Relaxed surfaces of Gd3B2N4 (Immm)

Miller indices refer to the conventional cell with roughly a = 3.5 Å, b = 6.2 Å, c = 10.7 Å. A slab's termination, or an adsorbate's site, needn't be the most stable one. Unless it was free, the lattice is the bulk crystal's, which may come from another functional.

A (110) slab (16 B, 24 Gd and 32 N atoms), relaxed in r2SCAN with the first 26 atoms held:
72
Lattice="7.0389 0 0 0 10.5776 0 0 0 26.9154" pbc="T T F"
N 3.246 1.284 11.455
N 6.765 4.005 11.455
N 6.765 6.572 11.455
N 3.246 9.294 11.455
Gd 1.022 2.131 12.177
Gd 4.542 3.158 12.177
Gd 4.542 7.42 12.177
Gd 1.022 8.447 12.177
N 5.838 1.284 12.898
N 2.318 4.005 12.898
N 2.318 6.572 12.898
N 5.838 9.294 12.898
B 6.458 0 13.243
B 2.938 5.289 13.243
Gd 3.709 0 13.672
Gd 0.19 5.289 13.672
B 0.961 0 14.101
B 4.48 5.289 14.101
N 1.581 1.284 14.446
N 5.1 4.005 14.446
N 5.1 6.572 14.446
N 1.581 9.294 14.446
Gd 6.396 2.131 15.168
Gd 2.877 3.158 15.168
Gd 2.877 7.42 15.168
Gd 6.396 8.447 15.168
Gd 6.826 0 7.951
Gd 3.307 5.289 7.951
B 4.305 0 8.284
B 0.786 5.289 8.284
N 4.914 1.288 8.362
N 1.395 4.001 8.362
N 1.395 6.577 8.362
N 4.914 9.29 8.362
Gd 2.775 2.084 9.177
Gd 6.294 3.204 9.177
Gd 6.294 7.373 9.177
Gd 2.775 8.493 9.177
N 0.464 1.277 9.843
N 3.984 4.012 9.843
N 3.984 6.566 9.843
N 0.464 9.301 9.843
B 1.105 0 10.24
B 4.625 5.289 10.24
Gd 5.353 0 10.829
Gd 1.834 5.289 10.829
B 2.618 0 11.087
B 6.138 5.289 11.087
N 4.178 1.287 15.952
N 0.659 4.002 15.952
N 0.659 6.576 15.952
N 4.178 9.291 15.952
B 4.774 0 16.319
B 1.255 5.289 16.319
Gd 1.988 0 16.626
Gd 5.508 5.289 16.626
B 6.358 0 17.188
B 2.839 5.289 17.188
N 6.971 1.309 17.374
N 3.452 3.979 17.374
N 3.452 6.598 17.374
N 6.971 9.268 17.374
Gd 4.698 2.243 18.162
Gd 1.179 3.045 18.162
Gd 1.179 7.532 18.162
Gd 4.698 8.334 18.162
N 2.713 1.324 18.947
N 6.232 3.964 18.947
N 6.232 6.613 18.947
N 2.713 9.253 18.947
B 2.729 0 19.152
B 6.249 5.289 19.152

A (110) slab (16 B, 24 Gd and 32 N atoms), relaxed in r2SCAN:
72
Lattice="7.0389 0 0 0 10.5776 0 0 0 27.3444" pbc="T T F"
Gd 1.625 5.289 7.961
B 3.065 0 8.185
N 6.744 4.004 8.345
B 6.137 5.289 8.274
N 6.744 6.574 8.345
N 3.08 1.326 8.394
N 3.08 9.252 8.394
Gd 4.634 3.093 9.123
Gd 4.634 7.485 9.123
Gd 1.05 2.141 9.232
Gd 1.05 8.437 9.232
N 2.299 4.012 9.849
N 2.299 6.565 9.849
N 5.862 1.313 9.945
N 5.862 9.265 9.945
B 6.471 0 10.166
B 2.942 5.289 10.236
Gd 3.818 0 10.691
Gd 0.128 5.289 10.862
B 0.998 0 11.047
B 4.468 5.289 11.06
N 1.6 1.291 11.414
N 5.096 3.998 11.401
N 5.096 6.579 11.401
N 1.6 9.286 11.414
Gd 6.399 2.123 12.189
Gd 2.897 3.166 12.162
Gd 2.897 7.411 12.162
Gd 6.399 8.454 12.189
N 4.169 1.285 12.899
N 0.643 4.008 12.9
N 0.643 6.57 12.9
N 4.169 9.292 12.899
B 4.798 0 13.25
B 1.276 5.289 13.262
Gd 2.065 0 13.604
Gd 5.544 5.289 13.74
B 6.333 0 14.082
B 2.811 5.289 14.094
N 6.966 1.281 14.444
N 3.44 4.004 14.445
N 3.44 6.574 14.445
N 6.966 9.297 14.444
Gd 4.712 2.123 15.182
Gd 1.21 3.165 15.155
Gd 1.21 7.412 15.155
Gd 4.712 8.455 15.182
N 2.513 1.291 15.943
N 6.009 3.997 15.93
N 6.009 6.58 15.93
N 2.513 9.287 15.943
B 3.142 0 16.284
B 6.611 5.289 16.297
Gd 0.442 0 16.482
Gd 3.791 5.289 16.653
B 4.667 0 17.108
B 1.138 5.289 17.178
N 1.747 3.976 17.399
N 1.747 6.602 17.399
N 5.31 1.276 17.496
N 5.31 9.301 17.496
Gd 6.559 3.148 18.112
Gd 6.559 7.429 18.112
Gd 2.975 2.196 18.221
Gd 2.975 8.382 18.221
N 0.865 1.285 18.999
N 4.529 3.963 18.951
N 4.529 6.614 18.951
N 0.865 9.292 18.999
B 1.472 0 19.071
B 4.545 5.289 19.159
Gd 5.984 0 19.383

A (101) slab (16 B, 24 Gd and 32 N atoms), relaxed in r2SCAN:
72
Lattice="6.1504 0 0 0 11.1177 0 0 0 28.4075" pbc="T T F"
Gd 3.075 4.34 8.015
Gd 0 6.8 8.369
Gd 3.075 0.928 8.499
N 1.663 2.759 8.919
N 4.488 2.759 8.919
N 1.505 8.291 9.081
N 4.645 8.291 9.081
B 2.134 9.572 9.16
B 4.016 9.572 9.16
B 0.869 3.935 9.29
B 5.282 3.935 9.29
N 1.546 5.221 9.572
N 4.604 5.221 9.572
N 1.562 10.788 9.749
N 4.588 10.788 9.749
Gd 0 1.455 10.166
Gd 3.075 6.996 10.261
Gd 0 9.15 10.749
Gd 3.075 3.362 11.115
Gd 0 5.495 11.575
Gd 3.075 11.048 11.667
N 1.581 1.709 12.163
N 4.569 1.709 12.163
N 1.484 7.247 12.196
N 4.666 7.247 12.196
B 2.19 8.485 12.547
B 3.961 8.485 12.547
B 0.876 2.928 12.567
B 5.275 2.928 12.567
N 1.581 4.154 12.955
N 4.569 4.154 12.955
N 1.485 9.698 12.988
N 4.665 9.698 12.988
Gd 0 0.385 13.527
Gd 3.075 5.924 13.548
Gd 0 7.989 14.049
Gd 3.075 2.362 14.36
Gd 0 4.427 14.861
Gd 3.075 9.966 14.881
N 1.59 0.653 15.42
N 4.56 0.653 15.42
N 1.494 6.197 15.454
N 4.656 6.197 15.454
B 2.199 7.424 15.842
B 3.951 7.424 15.842
B 0.886 1.867 15.862
B 5.265 1.867 15.862
N 1.591 3.105 16.213
N 4.56 3.105 16.213
N 1.494 8.643 16.245
N 4.656 8.643 16.245
Gd 0 10.421 16.741
Gd 3.075 4.857 16.834
Gd 0 6.99 17.294
Gd 3.075 1.202 17.66
Gd 0 3.356 18.147
Gd 3.075 8.896 18.242
N 1.513 10.681 18.66
N 4.637 10.681 18.66
N 1.529 5.131 18.836
N 4.621 5.131 18.836
B 2.206 6.416 19.118
B 3.944 6.416 19.118
B 0.941 0.78 19.248
B 5.209 0.78 19.248
N 1.57 2.06 19.328
N 4.581 2.06 19.328
N 1.412 7.592 19.489
N 4.738 7.592 19.489
Gd 0 9.423 19.91
Gd 3.075 3.551 20.04
Gd 0 6.012 20.393

A (121) slab (20 B, 30 Gd and 40 N atoms), relaxed in r2SCAN:
90
Lattice="9.2033 0 0 2.5465 10.8222 0 0 0 25.277" pbc="T T F"
N 6.185 4.564 7.671
N 2.857 9.975 7.671
B 9.311 0.469 7.867
Gd 3.874 3.852 7.874
N 1.541 4.621 7.935
B 5.982 5.88 7.867
Gd 9.749 9.263 7.875
N 7.416 10.032 7.936
Gd 2.761 0.334 8.299
Gd 8.635 5.745 8.299
N 9.393 1.701 8.369
N 4.749 1.79 8.361
N 6.064 7.112 8.369
N 10.624 7.201 8.361
B 5.335 0.436 8.547
B 2.007 5.848 8.547
Gd 7.168 2.548 8.649
Gd 3.84 7.959 8.649
B 6.506 0.176 9.89
Gd 1.298 3.324 9.922
B 3.178 5.587 9.89
Gd 7.173 8.735 9.922
N 8.143 4.163 10.02
N 4.815 9.574 10.02
N 3.655 4.197 10.125
N 9.53 9.608 10.125
Gd 9.187 0.004 10.543
Gd 5.859 5.415 10.543
N 2.268 1.249 10.565
N 8.143 6.661 10.565
N 6.984 1.306 10.69
N 3.656 6.717 10.69
Gd 4.621 2.084 10.873
B 8.621 5.295 10.868
Gd 10.496 7.495 10.873
B 5.292 10.706 10.868
B 9.795 5.024 12.116
B 6.467 10.435 12.116
Gd 7.936 2.863 12.204
Gd 4.607 8.274 12.204
N 1.077 3.657 12.389
N 5.587 3.693 12.352
N 2.258 9.104 12.352
N 6.952 9.068 12.389
Gd 3.328 4.927 12.638
Gd 9.203 10.339 12.638
N 4.399 0.751 12.925
N 8.908 0.787 12.888
N 5.58 6.198 12.888
N 10.274 6.162 12.925
Gd 2.049 1.581 13.072
Gd 7.924 6.992 13.072
B 6.065 4.831 13.161
B 2.736 10.242 13.161
Gd 5.364 2.36 14.404
B 7.239 4.56 14.409
Gd 2.036 7.771 14.404
B 3.911 9.971 14.409
N 3.001 3.138 14.587
N 8.876 8.549 14.587
N 7.717 3.194 14.712
Gd 10.001 4.44 14.734
N 4.389 8.606 14.712
Gd 6.673 9.851 14.734
N 6.33 0.247 15.152
N 3.002 5.658 15.152
N 1.842 0.281 15.257
N 7.717 5.692 15.257
Gd 8.687 1.12 15.355
B 3.479 4.268 15.387
Gd 5.358 6.531 15.355
B 9.354 9.679 15.387
Gd 2.817 1.896 16.628
Gd 8.692 7.307 16.628
B 4.65 4.007 16.73
B 10.525 9.419 16.73
N 5.236 2.654 16.916
N 9.796 2.743 16.907
N 1.907 8.065 16.916
N 6.467 8.154 16.908
Gd 7.225 4.11 16.978
Gd 3.896 9.521 16.978
N 5.116 5.234 17.342
N 10.99 10.645 17.341
Gd 6.111 0.592 17.402
B 9.878 3.975 17.41
Gd 2.782 6.003 17.403
B 6.549 9.386 17.41
N 9.675 5.291 17.606
N 6.347 10.702 17.606

A (100) slab (12 B, 18 Gd and 24 N atoms), relaxed in r2SCAN:
54
Lattice="6.1504 0 0 0 10.5776 0 0 0 23.938" pbc="T T F"
B 2.147 0 7.648
B 4.004 0 7.648
Gd 0 2.884 7.576
Gd 0 7.694 7.576
N 1.507 1.284 7.87
N 4.644 1.284 7.87
N 1.507 9.294 7.87
N 4.644 9.294 7.87
Gd 3.075 5.289 8.01
Gd 0 0 9.205
N 1.567 4.006 9.258
N 4.583 4.006 9.258
B 0.856 5.289 9.316
B 5.294 5.289 9.316
N 1.567 6.572 9.258
N 4.583 6.572 9.258
Gd 3.075 2.119 9.39
Gd 3.075 8.459 9.39
Gd 0 3.155 11.078
Gd 0 7.423 11.078
B 2.201 0 11.158
B 3.95 0 11.158
N 1.487 1.287 11.186
N 4.663 1.287 11.186
N 1.487 9.29 11.186
N 4.663 9.29 11.186
Gd 3.075 5.289 11.323
Gd 0 0 12.616
N 1.588 4.001 12.752
N 4.563 4.001 12.752
B 0.875 5.289 12.781
B 5.276 5.289 12.781
N 1.588 6.576 12.752
N 4.563 6.576 12.752
Gd 3.075 2.134 12.86
Gd 3.075 8.443 12.86
Gd 0 3.17 14.549
Gd 0 7.408 14.549
B 2.219 0 14.622
B 3.931 0 14.622
N 1.508 1.283 14.68
N 4.642 1.283 14.68
Gd 3.075 5.289 14.733
N 1.508 9.295 14.68
N 4.642 9.295 14.68
Gd 0 0 15.929
N 1.569 4.005 16.068
N 4.582 4.005 16.068
N 1.569 6.573 16.068
N 4.582 6.573 16.068
B 0.929 5.289 16.29
B 5.222 5.289 16.29
Gd 3.075 2.405 16.363
Gd 3.075 8.172 16.363
